Relaxed structures: amorphous Al53La19Y18Hf10 oxynitride with 21% N

A learned potential made each cell by melting and quenching, and DFT then relaxed it at 0 K.

A cell of the glass, with its volume free (Al22Hf4La8N12O47Y8), relaxed in r2SCAN+rVV10:
101
Lattice="11.0565 0 0 0 11.0565 0 0 0 11.0565" pbc="T T T"
Hf 9.557 2.975 0.155
O 7.925 8.658 0.18
O 9.737 1.039 0.282
N 5.534 3.99 0.772
O 5.271 9.363 0.948
O 5.831 6.801 1.027
Y 3.133 10.362 0.962
La 2.668 4.184 1.061
O 0.392 6.415 1.155
Al 6.144 10.948 1.227
N 4.708 1.052 1.313
O 8.498 6.636 1.454
O 2.664 8.427 1.777
N 9.427 4.131 1.871
Al 9.972 5.835 1.925
Y 11.051 0.578 1.974
Al 5.231 2.627 2.083
O 0.851 2.691 2.509
La 6.971 4.95 2.506
Y 4.536 7.667 2.534
Y 8.479 8.739 2.477
O 1.917 0.003 2.562
N 7.306 10.71 2.643
O 3.03 5.972 2.668
O 6.841 2.602 2.891
Y 1.289 7.347 3.014
O 10.364 9.749 3.011
N 3.89 3.417 3.056
O 9.541 1.68 3.22
Al 10.359 3.244 3.172
Al 7.858 1.25 3.392
O 10.17 6.708 3.481
O 4.124 9.654 3.811
O 6.891 8.104 3.918
La 3.02 1.44 3.977
O 5.3 6.012 4.168
Hf 3.439 4.91 4.392
Y 6.122 10.105 4.531
Al 10.945 9.976 4.65
O 10.397 4.171 4.705
O 1.673 5.963 4.79
O 1.281 8.87 4.791
O 5.161 1.171 4.94
O 8.031 5.654 4.888
Al 9.769 5.859 4.997
Al 6.697 6.75 5.063
Al 2.944 9.428 5.071
O 7.851 0.782 5.174
O 2.515 3.219 5.502
N 0.015 0.612 5.558
O 9.516 9.566 5.732
O 3.725 8.19 6.012
Al 9.288 0.292 6.09
Y 0.453 3.005 6.206
O 2.681 10.753 6.211
O 3.892 5.393 6.403
O 10.259 6.91 6.438
Hf 6.192 1.269 6.578
La 1.626 6.914 6.784
O 6.132 10.266 6.769
Al 4.584 6.907 6.896
N 6.383 7 6.862
Al 1.081 0.032 6.988
Al 9.953 8.571 7.162
N 6.957 2.996 7.291
O 9.804 3.737 7.643
O 1.338 4.61 7.59
O 8.903 0.861 7.737
La 3.517 3.482 7.761
N 0.415 9.564 7.908
O 4.712 1.257 8.016
O 1.329 1.541 7.96
Al 8.53 2.565 8.061
Y 7.108 5.06 8.06
La 4.209 9.981 8.066
O 8.574 8.612 8.238
O 3.709 7.331 8.339
Al 6.931 7.986 8.321
Hf 10.952 4.784 8.979
O 5.272 4.519 9.086
O 5.947 9.086 9.316
O 1.238 6.619 9.478
Al 1.449 1.884 9.731
Al 0.998 9.707 9.691
O 8.203 3.075 9.756
N 6.77 6.668 9.76
Al 2.879 7.241 9.85
La 8.739 10.467 9.87
O 2.994 2.707 10.024
N 9.705 6.071 9.984
O 2.636 9.025 10.025
La 5.631 2.25 10.144
N 0.276 3.274 10.264
O 1.371 0.251 10.486
Al 0.001 7.148 10.64
Al 5.377 5.509 10.686
O 10.846 8.894 10.697
O 6.929 0.376 10.754
O 3.644 6.029 10.804
Al 8.29 6.886 10.753
Al 6.153 8.235 10.921

A cell of the glass, with its volume free (Al21Hf4La8N12O44Y7), relaxed in r2SCAN+rVV10:
96
Lattice="10.918 0 0 0 10.918 0 0 0 10.918" pbc="T T T"
O 10.459 4.782 0.088
O 4.231 7.044 0.062
O 6.67 9.74 0.086
Y 2.368 0.742 0.468
O 6.516 3.035 0.486
Al 9.099 5.828 0.736
O 1.523 7.41 0.782
N 8.613 1.384 0.945
Hf 10.017 2.888 0.901
O 3.813 9.859 1.13
Al 9.853 10.782 1.228
La 5.501 5.042 1.346
N 0.581 10.043 1.62
O 9.8 7.121 1.723
Al 0.302 8.236 1.753
O 8.481 4.63 1.895
Al 7.06 2.044 1.961
O 6.161 0.527 2.189
O 6.542 6.895 2.17
La 3.451 8.11 2.44
La 6.9 9.248 2.513
N 0.047 3.305 2.624
Y 0.879 5.44 2.606
N 2.45 1.228 2.653
O 8.991 10.182 2.727
O 3.504 5.693 2.763
O 5.726 3.077 2.86
Al 1.222 10.702 3.21
O 1.079 7.58 3.282
O 8.221 1.997 3.495
Y 4.536 0.812 3.607
Y 8.184 6.328 3.645
O 5.026 9.528 3.84
Al 9.147 0.525 3.917
Hf 1.468 2.372 3.919
Hf 9.422 3.591 4.125
N 0.028 0.881 4.197
N 10.172 5.5 4.268
N 2.156 9.721 4.447
Al 6.092 3.318 4.534
O 2.022 4.325 4.479
Al 3.489 5.35 4.518
O 7.531 4.388 4.812
O 7.553 8.089 4.773
Al 1.566 8.081 4.934
O 5.971 1.69 5.23
O 4.915 4.54 5.166
O 2.895 1.533 5.332
N 2.925 6.878 5.479
O 8.884 0.107 5.637
N 10.336 3.049 5.881
Al 2.233 10.817 5.894
La 5.282 8.776 5.961
Al 10.414 1.113 6.083
La 0.527 5.327 6.17
O 0.324 7.817 6.181
Y 8.75 8.795 6.538
N 0.961 0.604 7.028
O 3.496 10.15 6.97
Y 7.138 1.028 7.089
La 6.272 4.921 7.182
O 6.91 9.775 7.197
Al 3.262 6.704 7.299
La 2.502 2.349 7.514
O 4.99 6.978 7.569
Al 9.803 3.164 7.681
O 3.074 4.957 7.662
O 7.815 6.992 7.678
O 9.335 1.481 7.822
O 5.764 2.764 7.767
Al 0.473 7.881 8.014
O 8.577 4.355 8.077
O 10.222 9.155 8.175
O 0.451 3.571 8.462
N 10.699 6.274 8.516
N 2.31 7.817 8.558
Al 3.071 9.56 8.584
Al 8.904 6.025 8.668
Y 10.816 0.129 9.033
O 6.942 1.018 9.349
Al 3.543 4.609 9.338
O 4.631 9.418 9.354
Al 0.541 4.991 9.539
O 2.015 10.611 9.485
O 3.397 2.898 9.588
La 6.188 7.686 9.575
O 5.266 4.766 9.663
Hf 5.542 2.482 9.784
O 2.176 5.348 10.164
O 8.144 6.268 10.272
Al 2.577 7.112 10.345
Al 7.817 0.196 10.604
O 9.323 10.193 10.557
O 4.52 1.021 10.678
Al 4.987 10.297 10.835
O 0.33 1.668 10.867

A cell of the glass, with its volume free (Al22Hf4La7N12O44Y7), relaxed in r2SCAN+rVV10:
96
Lattice="10.8942 0 0 0 10.8942 0 0 0 10.8942" pbc="T T T"
O 9.318 8.124 0.023
Al 7.741 8.832 0.019
O 8.33 5.662 0.09
O 7.084 10.588 0.081
O 1.756 3.285 0.205
O 2.558 7.108 0.288
O 10.025 2.319 0.55
O 5.205 6.347 0.616
Al 2.886 8.861 0.609
O 10.77 6.297 1.118
Al 5.637 9.937 1.097
Hf 8.333 1.369 1.17
Hf 10.879 4.172 1.186
O 3.993 3.923 1.485
N 6.824 8.557 1.638
O 2.068 1.144 1.668
La 0.085 8.904 1.855
O 9.123 10.457 1.925
Al 2.668 2.81 1.963
Y 3.006 5.832 2.036
Hf 8.786 6.172 1.989
Al 5.877 7.044 2.122
O 2.342 9.079 2.218
O 5.118 0.093 2.332
O 1.478 4.097 2.54
N 9.441 4.428 2.642
Al 8.047 9.321 2.8
N 7.679 1.756 2.983
O 7.026 6.054 3.047
O 4.46 7.247 3.101
O 9.15 7.934 3.111
Al 6.35 0.568 3.5
O 3.161 2.523 3.737
La 2.837 10.863 3.724
O 0.326 10.125 3.913
Y 7.785 3.757 4.138
O 2.235 6.19 4.129
N 7.326 10.057 4.287
Y 9.544 0.629 4.456
Al 3.483 7.341 4.594
O 5.232 1.117 4.726
O 5.682 3.927 4.67
Al 4.492 2.689 4.906
La 1.702 4.042 5.03
La 7.382 7.562 5.146
O 2.754 8.844 5.099
O 8.876 2.431 5.619
N 0.7 1.78 5.811
La 0.471 8.742 5.779
O 4.522 6.675 5.85
O 9.492 7.284 5.905
O 7.829 5.117 5.997
O 3.617 3.417 6.334
O 9.323 10.274 6.271
La 6.404 0.265 6.58
Al 10.307 2.815 6.596
Al 9.29 5.769 6.716
O 3.491 0.706 6.833
Y 5.636 4.642 6.783
N 10.71 4.629 6.893
Al 1.741 1.01 7.146
O 5.129 9.351 7.12
O 5.844 2.478 7.229
O 6.547 7.014 7.313
Al 4.886 7.65 7.259
N 0.997 10.174 7.705
Al 4.168 2.109 7.94
Hf 9.759 0.208 8.005
O 10.073 2.144 8.246
Al 0.44 5.381 8.449
O 7.824 0.496 8.515
O 8.994 6.219 8.488
Y 3.599 10.052 8.592
N 2.209 1.828 8.77
Al 7.296 6.522 8.822
N 3.907 7.449 8.765
O 2.125 5.071 8.88
O 5.042 0.744 8.995
O 6.564 4.941 8.972
N 0.575 7.254 9.039
Al 0.563 9.142 9.204
O 4.26 3.467 9.265
La 8.568 3.625 9.326
Al 2.373 6.763 9.439
Al 2.524 3.459 9.513
Al 6.607 0.937 9.714
O 6.758 7.896 9.778
O 10.222 10.354 9.812
O 10.577 4.775 9.967
Al 5.013 7.643 10.239
Al 9.943 6.554 10.264
O 1.733 9.688 10.443
Y 1.027 1.125 10.607
N 7.087 2.395 10.717
N 4.475 9.281 10.829
Y 5.552 4.109 10.851

A cell of the glass, with its volume free (Al22Hf4La8N12O47Y8), relaxed in r2SCAN+rVV10:
101
Lattice="10.953 0 0 0 10.953 0 0 0 10.953" pbc="T T T"
O 5.943 3.722 0.057
Al 3.567 0.008 0.192
O 2.353 4.644 0.249
O 7.625 6.041 0.244
O 3.755 1.829 0.26
Hf 1.738 2.252 0.387
O 10.324 6.559 0.497
O 10.573 1.539 0.69
Al 9.126 5.067 0.677
Al 0.904 5.51 0.791
O 8.564 3.237 0.91
O 10.866 4.102 0.948
La 9.006 10.773 0.961
La 4.591 5.39 1.223
Al 6.904 3.018 1.342
O 6.686 1.274 1.391
O 8.748 8.427 1.68
N 0.471 9.422 1.715
Al 10.616 7.827 1.847
O 3.606 10.321 1.794
O 1.236 6.604 2.101
O 1.472 2.212 2.444
O 3.906 7.551 2.483
Y 10.243 2.789 2.621
O 9.1 5.066 2.658
O 6.442 3.863 2.811
Al 5.941 0.654 2.884
Al 4.334 9.196 2.873
N 6.071 9.743 3.051
La 1.512 10.772 3.075
O 9.399 0.804 3.228
Al 2.561 6.672 3.206
Hf 7.463 8.298 3.223
O 3.368 5.099 3.329
O 4.656 1.807 3.382
O 6.499 6.514 3.422
Al 7.557 5.097 3.596
O 10.369 7.536 3.585
Al 10.146 5.841 3.959
Al 5.953 2.812 4.341
La 2.734 3.062 4.317
O 3.514 9.757 4.424
Al 8.451 0.178 4.632
N 6.842 1.144 4.575
N 0.437 4.741 4.618
N 8.354 9.18 4.848
O 8.649 6.18 4.88
O 2.438 7.267 4.862
O 7.518 3.907 5.02
Al 10.175 8.621 4.981
O 0.247 10.057 4.976
O 0.569 1.936 5.449
La 4.809 5.961 5.413
N 4.747 3.632 5.494
Y 5.457 10.61 5.687
Al 3.252 8.609 5.772
Al 0.126 3.572 6.033
Al 10.86 0.424 6.119
O 5.063 8.391 6.102
Al 8.2 5.132 6.175
O 10.889 7.595 6.247
N 9.085 0.583 6.315
Hf 1.387 6.073 6.368
O 4.268 1.087 6.7
Y 8.035 2.39 6.834
O 6.743 5.896 6.789
O 1.617 4.049 6.854
Y 7.46 8.072 6.946
N 9.539 4.142 6.995
Al 4.718 2.776 7.07
N 3.198 6.295 7.27
O 2.581 9.203 7.258
O 6.763 10.399 7.682
O 0.451 10.878 7.697
O 6.277 3.037 7.93
O 9.042 9.127 8.019
Al 8.6 10.823 7.992
Y 0.328 8.703 8.198
La 2.498 0.659 8.322
O 8.671 6.598 8.336
Al 9.907 5.359 8.381
O 0.571 6.042 8.356
O 3.764 2.911 8.545
Y 3.743 7.945 8.845
Y 2.55 4.66 8.898
O 6.219 7.938 8.891
N 8.603 1.406 9.068
La 6.514 5.367 9.202
Al 6.152 9.669 9.261
O 0.898 2.795 9.518
N 4.54 10.385 9.681
La 5.779 1.681 9.831
O 9.326 4.541 9.818
O 1.879 8.431 9.889
O 4.36 6.026 9.96
Hf 9.872 2.608 10.075
Y 8.554 7.935 10.24
O 10.319 9.316 10.227
O 7.426 9.86 10.424
N 1.81 0.257 10.701
Al 0.988 9.586 10.935

A cell of the glass, with its volume free (Al21Hf4La8N12O44Y7), relaxed in r2SCAN+rVV10:
96
Lattice="10.9135 0 0 0 10.9135 0 0 0 10.9135" pbc="T T T"
N 2.142 1.024 0.286
N 6.391 4.081 0.542
O 9.258 4.763 0.495
Al 7.598 5.487 0.634
O 8.74 10.462 0.708
O 6.52 1.355 0.932
O 2.342 7.468 0.974
Hf 10.836 0.39 1.116
O 6.603 8.643 1.082
O 10.154 7.63 1.19
La 2.412 4.922 1.427
O 3.942 2.482 1.468
Al 5.707 2.82 1.674
Al 9.82 5.917 1.77
Al 7.783 0.585 1.858
Al 3.009 0.885 1.889
O 9.105 1.849 1.921
Hf 8.486 8.665 1.951
N 8.033 6.503 2.086
O 4.27 10.79 2.527
O 1.476 0.485 2.75
O 0.435 5.853 2.683
O 10.076 10.009 2.842
O 4.005 5.069 2.855
La 1.172 8.402 2.99
Y 5.323 8.859 3.024
N 7.244 10.393 3.193
O 6.28 2.562 3.363
Al 9.652 2.686 3.426
O 0.499 2.971 3.62
N 8.835 4.29 3.915
O 8.539 8.162 3.943
O 3.218 8.112 4.015
Hf 7.747 6.15 4.107
Al 8.817 10.569 4.12
Al 1.389 1.557 4.157
Al 4.783 5.461 4.324
O 5.747 7.009 4.308
Y 5.277 0.819 4.372
O 3.077 2.005 4.472
N 9.148 1.409 4.62
Al 7.372 3.322 4.582
O 6.366 4.775 4.867
La 0.172 5.083 5.087
O 0.098 7.938 5.15
O 5.048 9.771 5.107
Al 9.28 8.18 5.531
O 0.893 0.711 5.608
Al 3.871 8.57 5.613
O 3.9 4.779 5.714
O 9.305 9.95 5.83
Al 3.518 3.076 5.855
Al 10.097 0.693 5.986
N 8.495 6.638 6.144
O 7.334 2.806 6.272
O 4.686 1.806 6.418
N 2.619 9.23 6.756
N 1.233 6.101 6.852
Y 2.67 0.538 7.031
O 10.175 3.976 7.003
Hf 0.993 8.017 6.977
O 2.317 2.969 7.147
La 6.293 6.245 7.106
O 4.589 7.682 7.066
Al 8.811 2.898 7.187
O 9.626 1.377 7.518
Y 6.007 2.518 8.086
La 2.775 5.235 8.279
Al 3.717 8.759 8.346
O 10.435 8.191 8.386
O 1.071 0.56 8.478
O 5.255 4.57 8.472
La 9.51 5.793 8.484
O 8.201 3.634 8.696
La 0.529 2.761 8.892
O 3.405 10.439 8.995
O 2.457 7.659 9.106
La 9.276 10.427 9.13
O 7.282 1.113 9.219
O 7.352 9.275 9.355
O 4.648 1.793 9.633
O 0.506 5.54 9.658
N 7.051 6.312 9.932
N 4.817 8.531 9.918
Al 1.854 10.738 9.883
Al 5.6 5.109 10.137
O 2.416 3.647 10.151
Y 5.709 10.786 10.178
Al 6.527 8.03 10.272
Y 0.586 7.684 10.376
O 10.181 1.595 10.457
Al 3.346 2.278 10.642
O 4.035 5.788 10.612
Al 3.561 7.473 10.609
Y 8.226 2.653 10.708
N 0.463 9.86 10.75

A cell of the glass, with its volume free (Al22Hf5La7N12O46Y7), relaxed in r2SCAN+rVV10:
99
Lattice="11.0314 0 0 0 11.0314 0 0 0 11.0314" pbc="T T T"
O 5.041 6.648 0.215
Al 4.696 8.525 0.277
O 10.218 10.348 0.399
La 5.162 0.792 0.839
Al 1.7 8.433 0.849
La 8.92 1.624 0.892
O 2.494 5.42 0.916
La 6.937 4.972 1.045
O 10.575 4.589 1.125
O 8.079 6.955 1.125
O 3.354 8.008 1.332
O 6.028 9.162 1.294
O 0.459 7.342 1.421
Al 1.541 2.24 1.519
Al 3.85 6.251 1.78
O 1.651 9.957 1.767
O 3.096 1.533 1.933
O 6.933 2.41 1.996
Al 0.005 10.448 1.989
O 0.177 1.225 2.12
O 4.87 4.651 2.369
Hf 0.895 5.661 2.353
O 1.436 3.474 2.787
Al 5.89 8.601 2.926
O 5.214 7 3.034
O 2.699 6.178 3.228
La 8.942 7.38 3.174
N 10.252 9.571 3.366
Y 2.916 10.751 3.398
Al 6.708 1.785 3.612
O 7.348 5.234 3.633
O 5.085 1.12 3.749
O 9.481 3.075 3.755
La 3.564 3.154 3.792
Al 5.607 5.48 3.819
O 4.599 9.415 3.809
O 7.772 0.459 3.942
O 7.259 8.751 3.989
N 0.04 6.685 4.119
Hf 0.285 2.489 4.424
Al 8.241 3.993 4.554
Al 0.324 8.552 4.588
O 2.182 1.371 4.738
Y 3.407 7.593 4.688
N 1.946 9.346 4.935
Hf 9.369 10.684 4.897
O 6.864 2.909 5.044
O 4.488 5.255 5.12
Y 6.099 10.335 5.257
N 0.984 4.031 5.48
Al 10.9 5.463 5.466
O 9.113 4.912 5.747
N 10.624 1.003 5.787
O 10.206 8.982 5.963
O 5.224 8.415 6.391
Y 1.706 0.054 6.533
O 8.1 10.515 6.495
Al 6.204 2.37 6.709
O 5.537 0.716 6.755
La 2.846 4.677 6.889
O 10.725 6.314 7.013
O 2.616 7.069 6.987
O 7.854 7.111 7.028
O 4.801 3.294 7.184
Al 9.042 5.849 7.252
Al 3.851 8.181 7.53
Hf 8.956 8.967 7.644
Al 6.375 7.818 7.68
Y 9.498 1.413 7.801
O 3.133 9.724 7.762
N 7.464 2.306 8.034
O 2.42 2.558 8.168
O 4.947 7.152 8.527
O 8.924 4.863 8.663
Y 0.82 7.209 8.664
N 7.136 9.08 8.732
Y 6.153 0.141 8.841
Al 4.084 2.923 8.79
O 9.778 10.462 8.756
N 1.383 0.25 9.119
Al 7.573 3.746 9.119
O 9.83 7.892 9.125
N 3.644 4.634 9.347
Al 1.249 2.003 9.387
Al 2.751 10.084 9.478
N 10.491 2.435 9.565
O 0.887 5.24 9.569
O 6.42 4.926 9.655
Al 4.941 5.805 9.667
O 4.92 1.819 9.83
Al 0.138 10.176 9.884
N 1.486 8.813 10.098
Hf 10.222 4.299 10.211
N 4.388 10.026 10.314
Al 2.276 4.567 10.479
O 7.363 0.294 10.848
O 8.287 3.546 10.775
O 1.786 2.876 10.909
La 8.188 8.942 10.858
